Relaxed point defects in NbS2Cl2 (C2/m)

Each is one defect in a periodic cell, named by the atoms that it adds and removes. Nearby atoms may have rearranged, and its site needn't be the most stable one. Unless it was free, the lattice is the bulk crystal's, which may come from another functional.

S in place of one Nb atom (Cl20Nb9S21, charge -5), loosely relaxed in r2SCAN+rVV10:
50
Lattice="-8.6382 0 6.2181 -7.006 -5.5534 -6.24 7.006 -5.5534 6.24" pbc="T T T"
S -6.831 -5.845 -4.125
S -3.352 -5.433 -2.054
S -9.408 -5.522 -1.993
Cl -4.389 -8.781 -1.487
Cl -4.361 -2.271 -1.453
S -11.096 -5.518 -0.891
S -5.349 -5.502 -0.725
Nb -3.25 -6.916 -0.079
Nb -3.266 -4.15 -0.037
Nb -0.09 -1.353 -0.038
Nb -9.271 -6.9 0.097
Nb -9.257 -4.149 0.088
S -7.19 -5.527 0.744
S -13.846 -5.641 0.916
S -1.428 -5.554 0.875
Cl -2.11 -8.677 1.395
Cl 1.221 -7.676 1.391
Cl 1.156 -3.376 1.352
Cl -8.181 -8.769 1.535
Cl -5.135 -7.88 1.476
Cl -5.066 -3.12 1.537
Cl -1.96 -2.398 1.475
Cl -8.148 -2.297 1.54
S -3.078 -5.549 2.019
S -9.448 -5.526 2.063
S -5.557 -5.544 4.131
S 0.526 -5.529 4.265
Cl -9.991 -7.596 4.637
Cl -6.432 -8.712 4.697
Cl -0.389 -8.67 4.815
Cl -3.4 -7.833 4.833
Cl -9.798 -3.251 4.8
Cl -3.492 -3.2 4.797
Cl -6.603 -2.377 4.764
Cl -0.43 -2.396 4.825
S -7.261 -5.573 5.183
S 4.73 -5.719 5.397
S -9.192 -10.205 5.476
S -1.083 -5.526 5.464
Nb -5.482 -6.988 6.189
Nb -5.47 -4.139 6.187
Nb 0.78 -6.932 6.321
Nb 0.772 -4.106 6.31
S -3.616 -5.545 7.082
S 2.668 -5.512 7.16
Cl -4.327 -8.738 7.67
Cl -4.334 -2.368 7.654
S -5.25 -5.546 8.236
S 0.96 -5.51 8.355
S -1.413 -5.683 10.158

S in place of one Nb atom (Cl20Nb9S21, charge -7), loosely relaxed in r2SCAN+rVV10:
50
Lattice="-8.6382 0 6.2181 -7.006 -5.5534 -6.24 7.006 -5.5534 6.24" pbc="T T T"
S -6.835 -5.797 -4.134
S -9.465 -5.521 -2.001
S -3.33 -5.438 -2.038
Cl -4.37 -8.698 -1.5
Cl -4.333 -2.344 -1.455
S -11.122 -5.513 -0.853
S -5.349 -5.496 -0.745
Nb -3.268 -6.916 -0.063
Nb -3.279 -4.148 -0.02
Nb -0.059 -1.373 -0.043
Nb -9.271 -6.897 0.087
Nb -9.253 -4.15 0.08
S -7.181 -5.525 0.711
S -13.836 -5.643 0.92
S -1.442 -5.559 0.925
Cl 1.13 -3.299 1.342
Cl -2.134 -8.69 1.402
Cl -5.16 -7.894 1.424
Cl 1.26 -7.797 1.354
Cl -5.085 -3.101 1.497
Cl -1.969 -2.391 1.482
Cl -8.179 -8.675 1.551
Cl -8.141 -2.388 1.551
S -3.111 -5.549 2.042
S -9.42 -5.527 2.064
S -5.465 -5.54 4.178
S 0.79 -5.529 4.229
Cl -6.418 -8.691 4.687
Cl -0.427 -8.679 4.748
Cl -9.943 -7.562 4.689
Cl -3.417 -7.909 4.825
Cl -9.77 -3.286 4.824
Cl -3.509 -3.108 4.786
Cl -6.59 -2.386 4.799
Cl -0.472 -2.382 4.763
S -7.173 -5.572 5.235
S 4.726 -5.748 5.409
S -9.202 -10.229 5.457
S -1.438 -5.524 5.603
Nb 0.667 -6.879 6.224
Nb 0.659 -4.15 6.213
Nb -5.384 -6.958 6.254
Nb -5.364 -4.176 6.259
S -3.315 -5.536 7.02
S 2.566 -5.508 7.126
Cl -4.279 -8.743 7.712
Cl -4.298 -2.359 7.702
S -5.405 -5.52 8.25
S 0.859 -5.507 8.298
S -1.414 -5.72 10.158

S in place of one Nb atom (Cl20Nb9S21, charge -2, atomic moments summing to 0.7 μB), loosely relaxed in r2SCAN+rVV10:
50
Lattice="-8.6382 0 6.2181 -7.006 -5.5534 -6.24 7.006 -5.5534 6.24" pbc="T T T"
S -6.763 -5.727 -4.216
S -9.493 -5.514 -2.051
S -3.543 -5.49 -1.968
Cl -4.329 -8.768 -1.423
Cl -4.322 -2.307 -1.389
S -11.163 -5.513 -0.945
S -5.073 -5.5 -0.681
Nb -9.368 -6.964 -0.013
Nb -3.149 -6.966 0.029
Nb -9.348 -4.091 -0.003
Nb -3.159 -4.104 0.076
S -13.864 -5.559 0.813
S -7.543 -5.54 0.918
S -1.344 -5.562 0.958
Cl 1.16 -3.269 1.328
Cl -2.07 -8.734 1.393
Cl -8.243 -8.771 1.475
Cl -5.147 -7.839 1.514
Cl 1.273 -7.723 1.464
Cl -1.897 -2.358 1.493
Cl -8.182 -2.31 1.482
Cl -5.051 -3.171 1.567
S -9.212 -5.54 2.03
S -2.987 -5.551 2.103
S -5.584 -5.568 4.158
S 0.601 -5.531 4.269
Cl -9.949 -7.441 4.629
Cl -6.652 -2.378 4.729
Cl -6.446 -8.774 4.793
Cl -0.371 -8.774 4.826
Cl -3.413 -7.812 4.814
Cl -9.832 -3.356 4.78
Cl -3.521 -3.207 4.756
Cl -0.411 -2.293 4.817
S -7.269 -5.587 5.243
S -9.255 -10.198 5.333
S 4.718 -5.789 5.388
S -1.047 -5.525 5.414
Nb -8.735 -1.375 6.048
Nb -5.492 -6.997 6.23
Nb -5.484 -4.129 6.183
Nb 0.786 -6.948 6.324
Nb 0.78 -4.093 6.313
S -3.628 -5.526 7.086
S 2.637 -5.515 7.193
Cl -4.371 -2.244 7.622
Cl -4.294 -8.819 7.682
S -5.262 -5.516 8.246
S 0.927 -5.512 8.355
S -1.475 -5.757 10.062

S in place of one Nb atom (Cl20Nb9S21, charge -8, atomic moments summing to 0.9 μB), loosely relaxed in r2SCAN+rVV10:
50
Lattice="-8.6382 0 6.2181 -7.006 -5.5534 -6.24 7.006 -5.5534 6.24" pbc="T T T"
S -6.782 -5.797 -3.95
S -9.446 -5.52 -2
S -3.353 -5.435 -2.026
Cl -4.335 -8.666 -1.509
Cl -4.362 -2.391 -1.465
S -11.113 -5.544 -0.852
S -5.33 -5.504 -0.73
Nb -3.245 -6.907 -0.053
Nb -3.286 -4.152 0.01
Nb -9.252 -6.901 0.097
Nb -9.259 -4.159 0.086
Nb -0.305 -1.298 0.129
S -7.184 -5.528 0.727
S -13.954 -5.585 0.878
S -1.438 -5.541 0.962
Cl 1.136 -3.28 1.206
Cl 1.222 -7.727 1.312
Cl -2.113 -8.689 1.396
Cl -5.143 -7.913 1.426
Cl -5.118 -3.132 1.48
Cl -8.16 -2.397 1.548
Cl -8.177 -8.676 1.571
Cl -2.065 -2.427 1.619
S -3.114 -5.569 2.065
S -9.457 -5.517 2.072
S -5.402 -5.589 4.124
S 0.864 -5.525 4.216
Cl -6.308 -2.452 4.591
Cl -6.424 -8.69 4.68
Cl -9.89 -7.464 4.709
Cl -0.432 -8.681 4.752
Cl -3.41 -7.914 4.837
Cl -3.348 -3.181 4.808
Cl -0.416 -2.367 4.793
Cl -9.813 -3.273 4.903
S -7.138 -5.53 5.127
S 4.592 -5.748 5.329
S -9.328 -10.221 5.41
S -1.403 -5.537 5.646
Nb -5.404 -6.946 6.225
Nb 0.677 -6.885 6.215
Nb 0.683 -4.168 6.211
Nb -5.33 -4.148 6.152
S -3.374 -5.538 7.069
S 2.594 -5.526 7.11
Cl -4.319 -8.735 7.704
Cl -4.315 -2.348 7.662
S -5.406 -5.479 8.197
S 0.852 -5.521 8.287
S -1.384 -5.807 10.269

Cl in place of one Nb atom (Cl21Nb9S20, charge -2), loosely relaxed in r2SCAN+rVV10:
50
Lattice="-8.6382 0 6.2181 -7.006 -5.5534 -6.24 7.006 -5.5534 6.24" pbc="T T T"
S -6.453 -6.14 -3.979
S -9.496 -5.531 -2.111
S -3.637 -5.469 -2.014
Cl -4.379 -8.819 -1.436
S -11.183 -5.508 -1.02
S -5.159 -5.45 -0.729
Nb -9.408 -6.962 -0.066
Nb -9.363 -4.109 -0.064
Nb -3.309 -6.949 0.015
Nb -3.206 -4.122 0.035
Cl -0.027 -9.272 0.249
S -13.818 -5.931 0.721
S -7.589 -5.546 0.892
S -1.47 -5.633 0.993
Cl 1.186 -3.629 1.322
Cl -8.332 -8.818 1.417
Cl -5.392 -7.781 1.405
Cl -8.227 -2.297 1.418
Cl -1.962 -2.331 1.418
Cl 1.429 -7.463 1.542
Cl -5.098 -3.126 1.505
Cl -2.512 -8.659 1.633
S -9.269 -5.545 1.986
S -3.143 -5.53 2.085
S -5.523 -5.585 4.035
S 0.587 -5.535 4.185
Cl -10.129 -7.491 4.599
Cl -3.549 -3.149 4.637
Cl -6.712 -2.431 4.619
Cl -6.32 -8.745 4.654
Cl -3.343 -7.838 4.727
Cl -0.341 -8.792 4.762
Cl -9.795 -3.577 4.83
Cl -0.468 -2.31 4.768
Cl 2.811 -7.712 4.861
S -7.196 -5.656 5.129
S -1.093 -5.554 5.278
S 5.721 -5.158 5.923
Nb -5.371 -6.992 6.113
Nb -5.431 -4.169 6.078
Nb 0.74 -6.946 6.239
Nb 0.675 -4.099 6.235
Nb -8.546 -1.72 6.266
S -3.495 -5.512 6.854
S 2.507 -5.485 7.185
Cl -4.312 -8.83 7.604
Cl -4.374 -2.303 7.563
S -5.015 -5.519 8.141
S 0.83 -5.519 8.284
S -2.254 -6.036 10.484

Cl in place of one Nb atom (Cl21Nb9S20, charge -4), loosely relaxed in r2SCAN+rVV10:
50
Lattice="-8.6382 0 6.2181 -7.006 -5.5534 -6.24 7.006 -5.5534 6.24" pbc="T T T"
S -6.779 -6.073 -3.862
S -9.579 -5.524 -2.054
S -3.457 -5.5 -1.97
Cl -4.402 -2.364 -1.464
Cl -4.329 -8.777 -1.434
S -11.23 -5.503 -0.878
S -5.052 -5.524 -0.764
Nb -9.387 -6.948 -0.002
Nb -9.371 -4.09 -0.032
Nb -0.008 -1.251 0.019
Nb -3.151 -6.956 0.068
Nb -3.168 -4.116 0.071
S -7.558 -5.518 0.898
S -1.41 -5.543 1.111
Cl 1.124 -3.464 1.303
Cl -5.257 -7.82 1.434
Cl 1.281 -7.479 1.388
S -13.667 -5.981 1.385
Cl -8.186 -2.294 1.375
Cl -2.035 -2.261 1.442
Cl -8.239 -8.809 1.452
Cl -5.132 -3.16 1.489
Cl -2.253 -8.679 1.552
S -9.215 -5.505 2.037
S -3.129 -5.523 2.133
S -5.507 -5.471 4.075
S 0.58 -5.509 4.173
Cl -6.33 -8.607 4.578
Cl -3.517 -3.137 4.716
Cl -0.399 -8.817 4.759
Cl -3.357 -7.802 4.767
Cl -9.9 -7.503 4.804
Cl -0.456 -2.309 4.837
Cl -6.612 -2.192 4.812
Cl -9.779 -3.469 4.926
S 5.003 -5.932 4.997
S -7.224 -5.512 5.101
S -1.074 -5.525 5.313
Nb -5.472 -6.928 6.123
Nb -5.471 -4.083 6.149
Cl -8.521 -9.885 6.162
Nb 0.753 -6.96 6.207
Nb 0.736 -4.098 6.243
S -3.579 -5.495 6.956
S 2.585 -5.519 7.105
Cl -4.31 -8.761 7.631
Cl -4.238 -2.339 7.672
S -5.161 -5.487 8.177
S 0.925 -5.543 8.266
S -1.99 -6.148 10.087

Cl in place of one Nb atom (Cl21Nb9S20, charge -6), loosely relaxed in r2SCAN+rVV10:
50
Lattice="-8.6382 0 6.2181 -7.006 -5.5534 -6.24 7.006 -5.5534 6.24" pbc="T T T"
S -6.021 -6.236 -3.909
S -9.356 -5.488 -2.006
S -3.257 -5.507 -1.974
Cl -4.325 -8.8 -1.383
Cl -1.31 -7.81 -1.149
S -11.091 -5.524 -0.944
S -5.243 -5.468 -0.748
Nb -3.195 -4.096 -0.017
Nb -0.083 -1.171 -0.045
Nb -9.281 -6.891 0.059
Nb -3.257 -6.872 0.101
Nb -9.282 -4.152 0.102
S -13.81 -5.532 0.625
S -7.214 -5.5 0.707
Cl -1.324 -10.494 0.758
S -1.467 -5.497 1.073
Cl 1.132 -3.448 1.122
Cl 1.199 -7.669 1.351
Cl -1.994 -2.315 1.444
Cl -8.246 -8.806 1.483
Cl -5.29 -7.829 1.46
Cl -5.098 -3.072 1.475
Cl -8.183 -2.236 1.494
Cl -2.36 -8.296 1.986
S -9.508 -5.565 2.057
S -3.19 -5.369 2.095
S -5.504 -5.655 4.034
S 0.559 -5.498 4.213
Cl -6.512 -2.461 4.524
Cl -6.389 -8.771 4.668
Cl -3.425 -3.2 4.734
Cl -0.36 -8.666 4.801
Cl 2.706 -7.758 4.781
Cl -0.393 -2.356 4.777
Cl -3.384 -7.83 4.913
Cl -9.67 -3.43 4.918
S -7.241 -5.634 5.029
S -1.09 -5.512 5.359
Nb -5.484 -4.156 6.024
Nb -5.49 -7.001 6.155
Nb 0.758 -6.917 6.263
Nb 0.729 -4.081 6.269
S -3.659 -5.528 7.038
S 2.595 -5.468 7.146
Cl -4.393 -2.361 7.559
Cl -4.349 -8.734 7.694
S -5.336 -5.471 8.123
S 0.942 -5.514 8.311
S -3.356 -6.14 10.41
S -1.461 -5.466 10.398

Cl in place of one Nb atom (Cl21Nb9S20, charge -1, atomic moments summing to 0.7 μB), loosely relaxed in r2SCAN+rVV10:
50
Lattice="-8.6382 0 6.2181 -7.006 -5.5534 -6.24 7.006 -5.5534 6.24" pbc="T T T"
S -6.43 -6.168 -4.002
S -9.495 -5.525 -2.123
S -3.599 -5.479 -2.023
Cl -4.393 -8.814 -1.449
S -11.18 -5.506 -1.039
S -5.147 -5.453 -0.761
Nb -9.411 -6.967 -0.083
Nb -9.361 -4.11 -0.071
Nb -3.319 -6.962 0.007
Nb -3.213 -4.119 0.029
Cl -0.021 -9.261 0.363
S -13.803 -5.824 0.759
S -7.591 -5.555 0.878
S -1.467 -5.646 0.967
Cl 1.171 -3.602 1.313
Cl -8.354 -8.816 1.405
Cl -5.407 -7.775 1.393
Cl -8.225 -2.305 1.418
Cl -1.95 -2.324 1.413
Cl -5.095 -3.138 1.496
Cl -2.54 -8.676 1.624
Cl 1.446 -7.496 1.576
S -9.269 -5.558 1.974
S -3.135 -5.534 2.071
S -5.543 -5.604 4.045
S 0.584 -5.541 4.178
Cl -10.126 -7.555 4.613
Cl -3.56 -3.164 4.63
Cl -6.34 -8.774 4.7
Cl -3.355 -7.844 4.719
Cl -6.709 -2.42 4.663
Cl -0.476 -2.317 4.744
Cl -0.343 -8.798 4.751
Cl -9.789 -3.507 4.836
Cl 2.818 -7.713 4.859
S -7.203 -5.671 5.16
S -1.099 -5.562 5.266
S 5.715 -5.124 5.922
Nb -5.366 -7.013 6.123
Nb -5.423 -4.174 6.078
Nb 0.734 -6.951 6.233
Nb 0.664 -4.102 6.226
Nb -8.572 -1.721 6.26
S -3.497 -5.525 6.859
S 2.496 -5.488 7.175
Cl -4.427 -2.275 7.533
Cl -4.305 -8.835 7.607
S -5.019 -5.523 8.148
S 0.823 -5.519 8.277
S -2.101 -5.948 10.527

Cl in place of one Nb atom (Cl21Nb9S20, charge -3, atomic moments summing to 0.6 μB), loosely relaxed in r2SCAN+rVV10:
50
Lattice="-8.6382 0 6.2181 -7.006 -5.5534 -6.24 7.006 -5.5534 6.24" pbc="T T T"
S -5.306 -6.071 -4.456
S -7.157 -5.441 -4.191
S -9.563 -5.501 -2.054
S -3.309 -5.485 -1.948
Cl -4.32 -8.801 -1.477
Cl -4.262 -2.284 -1.373
S -11.224 -5.463 -0.921
S -4.967 -5.534 -0.828
Nb -3.118 -7.004 0.048
Nb -9.406 -6.931 -0.022
Nb -9.368 -4.074 -0.018
Nb -0.014 -1.282 0.03
Nb -3.129 -4.147 0.141
S -7.57 -5.524 0.91
S -1.378 -5.622 1.125
Cl 1.275 -7.756 1.185
Cl -5.232 -7.798 1.343
Cl 1.053 -3.466 1.346
Cl -8.275 -8.794 1.396
Cl -8.216 -2.259 1.444
Cl -5.137 -3.195 1.506
Cl -2.233 -8.737 1.577
Cl -2.017 -2.423 1.626
S -9.235 -5.514 2.03
S -3.103 -5.617 2.142
S -5.542 -5.382 4.084
S 0.612 -5.56 4.187
Cl -6.224 -8.374 4.257
Cl -3.551 -3.132 4.747
Cl -0.34 -8.816 4.816
Cl -3.302 -7.75 4.797
Cl -6.699 -2.306 4.764
Cl -0.431 -2.26 4.78
Cl -9.859 -7.72 4.852
Cl -9.762 -3.405 5.03
S -7.256 -5.528 5.111
S -1.054 -5.531 5.303
Cl -7.425 -10.522 5.384
S 5.113 -5.475 5.629
Nb -5.473 -6.921 6.068
Nb -5.54 -4.073 6.173
Nb 0.752 -4.093 6.211
Nb 0.764 -6.956 6.255
S -3.658 -5.469 7.004
S 2.562 -5.519 7.18
Cl -4.33 -8.775 7.6
Cl -4.367 -2.241 7.652
S -5.27 -5.522 8.188
S 0.863 -5.494 8.276
S -2.639 -6.148 10.208

Cl in place of one Nb atom (Cl21Nb9S20, charge -5, atomic moments summing to 0.6 μB), loosely relaxed in r2SCAN+rVV10:
50
Lattice="-8.6382 0 6.2181 -7.006 -5.5534 -6.24 7.006 -5.5534 6.24" pbc="T T T"
S -6.102 -6.186 -3.989
S -9.372 -5.477 -2.013
S -3.249 -5.513 -1.989
Cl -4.348 -8.809 -1.424
S -11.085 -5.501 -0.938
S -5.268 -5.479 -0.745
Nb -3.218 -4.11 -0.034
Nb -9.281 -6.888 0.052
Nb -3.275 -6.911 0.069
Nb -9.269 -4.127 0.09
S -13.771 -5.536 0.632
S -7.217 -5.496 0.695
Cl -1.269 -10.554 0.784
S -1.488 -5.533 1.032
Cl 1.124 -3.432 1.178
Cl -5.306 -7.814 1.449
Cl 1.213 -7.688 1.355
Cl -1.969 -2.338 1.415
Cl -8.253 -8.8 1.474
Cl -5.089 -3.066 1.478
Cl -8.171 -2.236 1.499
Cl -2.386 -8.352 1.937
S -9.46 -5.554 2.044
S -3.201 -5.393 2.071
S -5.51 -5.617 4.061
S 0.543 -5.503 4.212
Cl -6.592 -2.408 4.594
Cl -6.363 -8.766 4.662
Cl -3.472 -3.177 4.729
Cl -0.358 -8.669 4.794
Cl 2.715 -7.748 4.774
Cl -0.421 -2.354 4.753
Cl -3.369 -7.801 4.904
Cl -9.658 -3.432 4.885
Cl -9.958 -7.844 5.039
S -7.232 -5.63 5.083
S -1.097 -5.512 5.366
Nb -5.471 -4.137 6.061
Nb -5.475 -7.007 6.166
Nb -8.669 -1.316 6.157
Nb 0.758 -6.919 6.26
Nb 0.723 -4.066 6.255
S -3.642 -5.516 7.048
S 2.594 -5.453 7.14
Cl -4.391 -2.347 7.583
Cl -4.323 -8.728 7.702
S -5.318 -5.49 8.141
S 0.942 -5.498 8.294
S -1.461 -5.428 10.421
S -3.323 -6.087 10.585

Cl in place of one S atom (Cl21Nb10S19, charge +1), loosely relaxed in r2SCAN+rVV10:
50
Lattice="-8.6382 0 6.2181 -7.006 -5.5534 -6.24 7.006 -5.5534 6.24" pbc="T T T"
S -7.273 -5.556 -4.227
S -9.494 -5.553 -2.11
S -3.249 -5.55 -2.053
Cl -4.272 -8.828 -1.462
Cl -4.275 -2.286 -1.463
S -11.196 -5.553 -1.014
S -4.936 -5.561 -0.955
Nb -9.386 -7.002 -0.076
Nb -9.382 -4.107 -0.074
Nb -3.142 -7.027 -0.026
Nb -3.142 -4.087 -0.021
Nb 0.049 -9.628 0.1
Nb 0.043 -1.477 0.1
Cl -13.559 -5.548 0.562
S -7.559 -5.551 0.821
S -1.328 -5.552 0.866
Cl -8.213 -8.8 1.41
Cl -5.099 -7.845 1.417
Cl -5.102 -3.266 1.414
Cl -8.212 -2.307 1.411
Cl -1.965 -8.729 1.472
Cl 1.217 -7.874 1.504
Cl 1.209 -3.23 1.506
Cl -1.98 -2.373 1.47
S -9.213 -5.561 1.957
S -2.989 -5.56 1.994
S -5.706 -5.55 4.208
S 0.59 -5.549 4.189
Cl -0.399 -8.79 4.746
Cl -3.545 -7.835 4.745
Cl -3.553 -3.268 4.744
Cl -0.4 -2.323 4.748
Cl -6.697 -8.733 4.769
Cl -9.786 -7.893 4.813
Cl -9.79 -3.219 4.817
Cl -6.709 -2.378 4.771
S -1.068 -5.559 5.32
S -7.326 -5.555 5.391
S 5.24 -5.554 5.369
Nb -5.48 -7.002 6.226
Nb 0.745 -7.009 6.215
Nb -5.482 -4.102 6.231
Nb 0.746 -4.099 6.22
S 2.568 -5.551 7.121
S -3.651 -5.549 7.112
Cl -4.313 -8.817 7.64
Cl -4.314 -2.291 7.646
S 0.908 -5.56 8.25
S -5.295 -5.556 8.263
S -1.687 -5.551 10.547

Cl in place of one S atom (Cl21Nb10S19, charge -3), loosely relaxed in r2SCAN+rVV10:
50
Lattice="-8.6382 0 6.2181 -7.006 -5.5534 -6.24 7.006 -5.5534 6.24" pbc="T T T"
Cl -7.316 -5.562 -3.991
S -9.626 -5.559 -2.084
S -3.256 -5.557 -2.071
Cl -4.278 -8.79 -1.451
Cl -4.274 -2.331 -1.45
S -4.934 -5.561 -0.977
S -11.315 -5.559 -0.905
Nb -9.424 -6.984 -0.058
Nb -9.423 -4.136 -0.058
Nb -3.12 -6.996 -0.024
Nb -3.122 -4.126 -0.022
S -13.601 -5.562 0.616
S -7.561 -5.561 0.778
S -1.297 -5.561 0.904
Cl -8.199 -8.698 1.442
Cl -5.107 -7.843 1.385
Cl -5.11 -3.281 1.383
Cl -8.199 -2.421 1.44
Cl -1.974 -8.729 1.459
Cl 1.246 -7.948 1.542
Cl -11.27 -3.264 1.484
Cl 1.239 -3.174 1.54
Cl -1.976 -2.394 1.459
S -9.165 -5.562 1.98
S -2.964 -5.564 2.016
S 0.713 -5.559 4.177
S -5.605 -5.558 4.261
Cl -0.478 -8.804 4.713
Cl -3.582 -7.939 4.729
Cl -3.582 -3.181 4.728
Cl -0.476 -2.315 4.715
Cl -6.69 -8.69 4.77
Cl -9.773 -7.866 4.802
Cl -9.774 -3.252 4.803
Cl -6.691 -2.43 4.767
S -7.233 -5.56 5.44
S -1.463 -5.558 5.506
S 5.265 -5.56 5.492
Nb 0.618 -6.946 6.147
Nb 0.62 -4.175 6.148
Nb -8.486 -9.725 6.314
Nb -5.376 -6.957 6.321
Nb -5.375 -4.163 6.321
Nb -8.486 -1.395 6.313
S -3.293 -5.561 6.955
S 2.452 -5.562 7.129
Cl -4.265 -2.302 7.725
S 0.767 -5.563 8.227
S -5.424 -5.561 8.293
S -1.773 -5.556 10.499

Cl in place of one S atom (Cl21Nb10S19, charge +2, atomic moments summing to 0.9 μB), loosely relaxed in r2SCAN+rVV10:
50
Lattice="-8.6382 0 6.2181 -7.006 -5.5534 -6.24 7.006 -5.5534 6.24" pbc="T T T"
S -7.286 -5.554 -4.222
S -9.469 -5.552 -2.071
S -3.229 -5.551 -2.038
Cl -4.264 -8.831 -1.464
Cl -4.264 -2.278 -1.464
S -11.166 -5.553 -0.947
S -4.921 -5.555 -0.947
Nb -9.385 -7.09 -0.08
Nb -9.382 -4.019 -0.078
Nb -3.143 -7.059 -0.024
Nb -3.142 -4.051 -0.02
Nb 0.051 -9.62 0.113
Nb 0.05 -1.486 0.113
Cl -13.557 -5.554 0.584
S -7.588 -5.556 0.759
S -1.343 -5.553 0.85
Cl -8.222 -8.806 1.407
Cl -5.114 -7.845 1.414
Cl -5.113 -3.261 1.413
Cl -8.221 -2.301 1.407
Cl -1.977 -8.731 1.475
Cl 1.204 -7.867 1.503
Cl 1.201 -3.242 1.504
Cl -1.98 -2.374 1.474
S -9.24 -5.556 1.908
S -3.008 -5.558 1.977
S -5.718 -5.551 4.19
S 0.593 -5.551 4.181
Cl -0.391 -8.778 4.742
Cl -3.54 -7.83 4.739
Cl -3.543 -3.279 4.739
Cl -0.395 -2.334 4.739
Cl -6.69 -8.744 4.779
Cl -9.779 -7.902 4.818
Cl -9.777 -3.21 4.821
Cl -6.693 -2.365 4.779
S -1.064 -5.556 5.315
S -7.343 -5.554 5.369
S 5.244 -5.556 5.375
Nb -5.499 -6.985 6.223
Nb 0.758 -6.996 6.213
Nb -5.5 -4.122 6.226
Nb 0.758 -4.111 6.215
S -3.655 -5.552 7.11
S 2.579 -5.552 7.131
Cl -4.314 -8.798 7.642
Cl -4.317 -2.307 7.643
S -5.295 -5.557 8.267
S 0.915 -5.556 8.257
S -1.677 -5.552 10.563

Cl in place of one S atom (Cl21Nb10S19, charge -4, atomic moments summing to 0.6 μB), loosely relaxed in r2SCAN+rVV10:
50
Lattice="-8.6382 0 6.2181 -7.006 -5.5534 -6.24 7.006 -5.5534 6.24" pbc="T T T"
Cl -7.314 -5.565 -4.008
S -9.578 -5.559 -2.062
S -3.231 -5.561 -2.073
Cl -4.3 -8.796 -1.466
Cl -4.295 -2.324 -1.465
S -11.268 -5.559 -0.89
S -5.055 -5.56 -0.904
Nb -9.372 -6.968 -0.02
Nb -3.169 -6.983 -0.047
Nb -9.37 -4.152 -0.021
Nb -3.168 -4.141 -0.046
S -13.609 -5.561 0.581
S -7.448 -5.562 0.748
S -1.34 -5.563 0.898
Cl -1.985 -8.734 1.436
Cl -5.105 -7.889 1.401
Cl -5.105 -3.235 1.401
Cl -1.982 -2.39 1.439
Cl -8.182 -8.711 1.467
Cl 1.238 -7.952 1.526
Cl 1.231 -3.171 1.528
Cl -8.181 -2.41 1.466
S -9.227 -5.56 2.007
S -3.015 -5.564 2.004
S 0.693 -5.56 4.184
S -5.597 -5.555 4.256
Cl -0.474 -8.772 4.713
Cl -3.569 -7.944 4.747
Cl -3.57 -3.176 4.747
Cl -0.473 -2.349 4.715
Cl -6.686 -8.678 4.756
Cl -9.775 -7.873 4.798
Cl -9.776 -3.241 4.799
Cl -6.687 -2.436 4.761
S -7.227 -5.558 5.435
S -1.46 -5.56 5.515
S 5.257 -5.554 5.463
Nb 0.623 -6.95 6.157
Nb 0.624 -4.172 6.158
Nb -8.491 -9.727 6.293
Nb -5.365 -6.95 6.319
Nb -5.365 -4.168 6.321
Nb -8.501 -1.396 6.297
S -3.279 -5.561 6.958
S 2.466 -5.562 7.115
Cl -4.262 -8.797 7.726
Cl -4.261 -2.323 7.728
S 0.795 -5.564 8.234
S -5.441 -5.561 8.297
S -1.774 -5.563 10.479
